Relaxed structures: P21/m V2O5(001) on I4/mmm Rb2HgO2(101)

4 cells of V2O5(001) on 3 of Rb2HgO2(101), with [1-20] along [1-3-1]; the film is strained by +4.5% and −1.9% in the plane and −1.7% along its normal. The learned potential PET-MAD placed the film on the substrate, for up to three pairs of terminations. DFT then relaxed up to 6 Å on each side of the interface, with the rest of the substrate held and the rest of the film rigid, and the same atoms of each slab alone.

The interface (15 Hg, 150 O, 30 Rb and 48 V atoms), relaxed in r2SCAN+rVV10:
243
Lattice="-6.1308 -7.4183 0 6.1308 -7.4183 0 0 0 53.76" pbc="T T F"
Rb -0.005 -14.678 6.569
Rb -2.049 -7.259 6.569
Rb 2.038 -7.259 6.569
O 0.002 -12.223 7.498
O -2.041 -4.805 7.498
O 2.046 -4.805 7.498
Hg 0 -10.299 7.777
Hg -2.044 -2.88 7.777
Hg 2.043 -2.88 7.777
O -4.094 -8.344 8.134
O -0.007 -8.344 8.134
O 4.08 -8.344 8.134
Rb -4.089 -5.706 9.193
Rb -0.002 -5.706 9.193
Rb 4.086 -5.706 9.193
Rb -2.045 -8.581 10.415
Rb 2.042 -8.581 10.415
Rb -0.001 -1.163 10.415
O -0.003 -13.362 11.267
O -2.046 -5.944 11.267
O 2.041 -5.944 11.267
Hg 0 -11.459 11.762
Hg -2.044 -4.041 11.762
Hg 2.044 -4.041 11.762
O -4.087 -9.552 12.309
O 0 -9.552 12.309
O 4.087 -9.552 12.309
Rb -4.087 -6.898 13.07
Rb 0 -6.898 13.07
Rb 4.087 -6.898 13.07
Rb -2.044 -9.728 14.384
Rb 2.044 -9.728 14.384
Rb 0 -2.309 14.384
O 0 -14.492 15.145
O -2.044 -7.074 15.145
O 2.044 -7.074 15.145
Hg 0 -12.585 15.691
Hg -2.044 -5.167 15.691
Hg 2.044 -5.167 15.691
O 0 -10.678 16.238
O -2.044 -3.259 16.238
O 2.044 -3.259 16.238
Rb -4.087 -8.024 16.999
Rb 0 -8.024 16.999
Rb 4.087 -8.024 16.999
Rb -2.044 -10.854 18.313
Rb 2.044 -10.854 18.313
Rb 0 -3.435 18.313
O -2.044 -8.2 19.074
O 2.044 -8.2 19.074
O 0 -0.781 19.074
Hg 0 -13.711 19.62
Hg -2.044 -6.292 19.62
Hg 2.044 -6.292 19.62
O -0.021 -11.813 20.108
O -2.044 -4.384 20.088
O 2.066 -4.394 20.107
Rb -4.063 -9.204 21.009
Rb -0.023 -9.206 21.023
Rb 4.085 -9.152 20.985
Rb 1.985 -11.99 22.142
Rb 0.054 -4.579 22.131
Rb -2.037 -12.077 22.318
O 0.071 -1.977 23.132
O -2.043 -9.54 23.243
O 1.971 -9.408 23.165
Hg -2.045 -7.595 23.453
Hg -6.05 -7.474 23.55
O -2.047 -5.664 23.462
Hg 1.965 -7.484 23.562
O 0.092 -12.975 23.825
O 1.955 -5.563 23.808
Rb -2.028 -3.167 24.586
Rb 2.004 -3.154 25.167
Rb 0.037 -10.602 25.272
O -2.064 -12.319 26.507
O -2.049 -8.803 26.514
O 4.091 -8.659 26.513
O -2.014 -5.056 26.544
O 1.813 -12.454 27.87
O -4.311 -8.788 27.867
O 1.815 -8.777 27.862
O 1.817 -5.021 27.875
V -2.496 -8.716 28.041
V 3.635 -8.692 28.033
V -2.488 -5.017 28.049
V 3.64 -5.002 28.031
O 3.63 -6.889 28.543
O -2.493 -3.19 28.535
O -2.496 -10.605 28.57
O -2.5 -6.908 28.552
O -0.647 -12.48 28.795
O -0.643 -8.771 28.802
O -0.647 -5.068 28.824
O -0.647 -1.352 28.804
V 0.886 -12.516 29.359
V 0.888 -8.804 29.366
V 0.887 -5.094 29.372
V 0.88 -1.386 29.371
O 1.172 -10.617 29.712
O -4.958 -6.911 29.707
O 1.18 -6.909 29.708
O 1.17 -3.198 29.72
O -3.147 -8.754 30.171
O 2.985 -8.751 30.16
O -3.149 -5.046 30.171
O 2.985 -5.042 30.177
V -2.863 -10.596 30.58
V 3.266 -10.595 30.565
V -2.866 -6.889 30.576
V 3.263 -6.881 30.575
O -1.321 -10.603 31.122
O -1.323 -6.896 31.115
O 4.807 -6.894 31.112
O -1.323 -3.186 31.11
O 0.516 -12.481 31.365
O 0.517 -8.77 31.364
O 0.517 -5.064 31.371
O 0.512 -1.35 31.364
V 0.487 -10.68 31.911
V -5.649 -6.967 31.911
V 0.483 -6.971 31.912
V 0.485 -3.261 31.911
O 2.335 -10.599 32.008
O -3.8 -6.896 32.014
O 2.333 -6.899 32.015
O 2.33 -3.18 32.019
O -2.109 -8.649 33.342
O 4.022 -8.649 33.342
O -2.109 -4.94 33.342
O 4.022 -4.94 33.342
O 0.115 -14.425 33.426
O 0.115 -10.716 33.426
O 0.115 -7.007 33.426
O 0.115 -3.298 33.426
O 1.847 -12.488 34.762
O -4.284 -8.779 34.762
O 1.847 -8.779 34.762
O 1.847 -5.07 34.762
V -2.467 -8.676 34.878
V 3.664 -8.676 34.878
V -2.467 -4.967 34.878
V 3.664 -4.967 34.878
O -2.466 -10.62 35.443
O -2.466 -6.911 35.443
O 3.665 -6.911 35.443
O -2.466 -3.202 35.443
O -0.628 -12.544 35.629
O -0.628 -8.835 35.629
O -0.628 -5.126 35.629
O -0.628 -1.416 35.629
V 0.883 -12.374 36.214
V 0.883 -8.665 36.214
V 0.883 -4.956 36.214
V 0.883 -1.247 36.214
O 1.161 -10.614 36.589
O -4.97 -6.905 36.589
O 1.161 -6.905 36.589
O 1.161 -3.196 36.589
O -3.114 -8.748 37.056
O 3.016 -8.748 37.056
O -3.114 -5.039 37.056
O 3.016 -5.039 37.056
V -2.84 -10.699 37.432
V 3.291 -10.699 37.432
V -2.84 -6.99 37.432
V 3.291 -6.99 37.432
O -1.328 -10.526 38.018
O -1.328 -6.816 38.018
O 4.803 -6.816 38.018
O -1.328 -3.107 38.018
O 0.513 -12.451 38.201
O 0.513 -8.742 38.201
O 0.513 -5.033 38.201
O 0.513 -1.324 38.201
V 0.51 -10.685 38.768
V -5.621 -6.976 38.768
V 0.51 -6.976 38.768
V 0.51 -3.267 38.768
O 2.328 -10.582 38.884
O -3.803 -6.873 38.884
O 2.328 -6.873 38.884
O 2.328 -3.164 38.884
O -2.073 -8.649 40.219
O 4.058 -8.649 40.219
O -2.073 -4.94 40.219
O 4.058 -4.94 40.219
O 0.151 -14.425 40.303
O 0.151 -10.716 40.303
O 0.151 -7.007 40.303
O 0.151 -3.298 40.303
O 1.883 -12.488 41.639
O -4.247 -8.779 41.639
O 1.883 -8.779 41.639
O 1.883 -5.07 41.639
V -2.412 -8.636 41.746
V 3.719 -8.636 41.746
V -2.412 -4.927 41.746
V 3.719 -4.927 41.746
O -2.432 -10.623 42.285
O -2.432 -6.914 42.285
O 3.699 -6.914 42.285
O -2.432 -3.205 42.285
O -0.604 -12.526 42.542
O -0.604 -8.817 42.542
O -0.604 -5.108 42.542
O -0.604 -1.399 42.542
V 0.939 -12.568 43.071
V 0.939 -8.859 43.071
V 0.939 -5.15 43.071
V 0.939 -1.441 43.071
O 1.22 -10.644 43.458
O -4.911 -6.935 43.458
O 1.22 -6.935 43.458
O 1.22 -3.226 43.458
O -3.095 -8.776 43.943
O 3.036 -8.776 43.943
O -3.095 -5.067 43.943
O 3.036 -5.067 43.943
V -2.836 -10.544 44.34
V 3.295 -10.544 44.34
V -2.836 -6.835 44.34
V 3.295 -6.835 44.34
O -1.287 -10.598 44.869
O -1.287 -6.889 44.869
O 4.844 -6.889 44.869
O -1.287 -3.18 44.869
O 0.552 -12.511 45.1
O 0.552 -8.802 45.1
O 0.552 -5.093 45.1
O 0.552 -1.383 45.1
V 0.513 -10.796 45.653
V -5.617 -7.087 45.653
V 0.513 -7.087 45.653
V 0.513 -3.377 45.653
O 2.37 -10.617 45.778
O -3.76 -6.908 45.778
O 2.37 -6.908 45.778
O 2.37 -3.199 45.778
O 0.11 -14.543 47.156
O 0.11 -10.834 47.156
O 0.11 -7.124 47.156
O 0.11 -3.415 47.156

The strained slab of P21/m V2O5(001) alone (120 O and 48 V atoms), relaxed in r2SCAN+rVV10:
168
Lattice="-6.1308 -7.4183 0 6.1308 -7.4183 0 0 0 34.56" pbc="T T F"
O -2.031 -12.35 6.962
O -2.031 -8.64 6.962
O 4.1 -8.64 6.962
O -2.031 -4.931 6.962
O 1.84 -12.478 8.336
O -4.29 -8.769 8.337
O 1.84 -8.77 8.337
O 1.84 -5.06 8.336
V -2.441 -8.65 8.464
V 3.689 -8.65 8.464
V -2.441 -4.941 8.464
V 3.689 -4.941 8.464
O -2.469 -10.601 9.013
O -2.468 -6.891 9.013
O 3.663 -6.891 9.013
O -2.469 -3.182 9.013
O -0.628 -12.5 9.249
O -0.627 -8.79 9.249
O -0.627 -5.081 9.249
O -0.627 -1.371 9.248
V 0.917 -12.554 9.787
V 0.917 -8.845 9.787
V 0.917 -5.135 9.786
V 0.917 -1.426 9.787
O 1.188 -10.632 10.181
O -4.943 -6.923 10.181
O 1.187 -6.923 10.182
O 1.188 -3.214 10.181
O -3.138 -8.756 10.643
O 2.993 -8.756 10.643
O -3.138 -5.046 10.643
O 2.993 -5.046 10.643
V -2.856 -10.542 11.037
V 3.275 -10.543 11.037
V -2.856 -6.833 11.037
V 3.275 -6.833 11.037
O -1.314 -10.595 11.578
O -1.314 -6.886 11.578
O 4.817 -6.886 11.578
O -1.314 -3.177 11.578
O 0.524 -12.501 11.816
O 0.524 -8.792 11.816
O 0.524 -5.083 11.816
O 0.525 -1.374 11.816
V 0.496 -10.766 12.363
V -5.634 -7.057 12.363
V 0.497 -7.057 12.363
V 0.496 -3.348 12.363
O 2.336 -10.616 12.481
O -3.795 -6.907 12.48
O 2.336 -6.907 12.481
O 2.336 -3.198 12.48
O -2.107 -8.733 13.796
O 4.024 -8.733 13.796
O -2.107 -5.024 13.796
O 4.024 -5.024 13.796
O 0.117 -14.509 13.879
O 0.117 -10.8 13.879
O 0.117 -7.091 13.879
O 0.117 -3.382 13.879
O 1.849 -12.572 15.215
O -4.282 -8.863 15.215
O 1.849 -8.863 15.215
O 1.849 -5.154 15.215
V -2.465 -8.761 15.331
V 3.666 -8.761 15.331
V -2.465 -5.051 15.331
V 3.666 -5.051 15.331
O -2.464 -10.704 15.896
O -2.464 -6.995 15.896
O 3.667 -6.995 15.896
O -2.464 -3.286 15.896
O -0.626 -12.628 16.081
O -0.626 -8.919 16.081
O -0.626 -5.21 16.081
O -0.626 -1.501 16.081
V 0.885 -12.458 16.667
V 0.885 -8.749 16.667
V 0.885 -5.04 16.667
V 0.885 -1.331 16.667
O 1.163 -10.699 17.042
O -4.968 -6.99 17.042
O 1.163 -6.99 17.042
O 1.163 -3.28 17.042
O -3.112 -8.832 17.509
O 3.018 -8.832 17.509
O -3.112 -5.123 17.509
O 3.018 -5.123 17.509
V -2.838 -10.783 17.885
V 3.293 -10.783 17.885
V -2.838 -7.074 17.885
V 3.293 -7.074 17.885
O -1.326 -10.61 18.471
O -1.326 -6.901 18.471
O 4.805 -6.901 18.471
O -1.326 -3.192 18.471
O 0.515 -12.536 18.654
O 0.515 -8.826 18.654
O 0.515 -5.117 18.654
O 0.515 -1.408 18.654
V 0.512 -10.769 19.221
V -5.619 -7.06 19.221
V 0.512 -7.06 19.221
V 0.512 -3.351 19.221
O 2.329 -10.667 19.337
O -3.801 -6.958 19.337
O 2.329 -6.958 19.337
O 2.329 -3.248 19.337
O -2.071 -8.733 20.672
O 4.06 -8.733 20.672
O -2.071 -5.024 20.672
O 4.06 -5.024 20.672
O 0.153 -14.509 20.756
O 0.153 -10.8 20.756
O 0.153 -7.091 20.756
O 0.153 -3.382 20.756
O -4.245 -8.863 22.092
O 1.885 -8.863 22.092
O -4.245 -5.154 22.092
O 1.885 -5.154 22.092
V -2.41 -8.72 22.199
V 3.721 -8.72 22.199
V -2.41 -5.011 22.199
V 3.721 -5.011 22.199
O -2.43 -10.707 22.738
O -2.43 -6.998 22.738
O 3.701 -6.998 22.738
O -2.43 -3.289 22.738
O -0.602 -12.61 22.995
O -0.602 -8.901 22.995
O -0.602 -5.192 22.995
O -0.602 -1.483 22.995
V 0.941 -12.653 23.524
V 0.941 -8.944 23.524
V 0.941 -5.234 23.524
V 0.941 -1.525 23.524
O 1.222 -10.729 23.91
O -4.909 -7.019 23.91
O 1.222 -7.019 23.91
O 1.222 -3.31 23.91
O -3.093 -8.861 24.396
O 3.038 -8.861 24.396
O -3.093 -5.151 24.396
O 3.038 -5.151 24.396
V -2.834 -10.629 24.792
V 3.297 -10.629 24.792
V -2.834 -6.919 24.792
V 3.297 -6.919 24.792
O -1.285 -10.682 25.322
O -1.285 -6.973 25.322
O 4.846 -6.973 25.322
O -1.285 -3.264 25.322
O 0.554 -12.595 25.553
O 0.554 -8.886 25.553
O 0.554 -5.177 25.553
O 0.554 -1.468 25.553
V 0.515 -10.88 26.106
V -5.615 -7.171 26.106
V 0.515 -7.171 26.106
V 0.515 -3.462 26.106
O 2.372 -10.701 26.231
O -3.758 -6.992 26.231
O 2.372 -6.992 26.231
O 2.372 -3.283 26.231
O 0.112 -14.627 27.609
O 0.112 -10.918 27.609
O 0.112 -7.208 27.609
O 0.112 -3.499 27.609
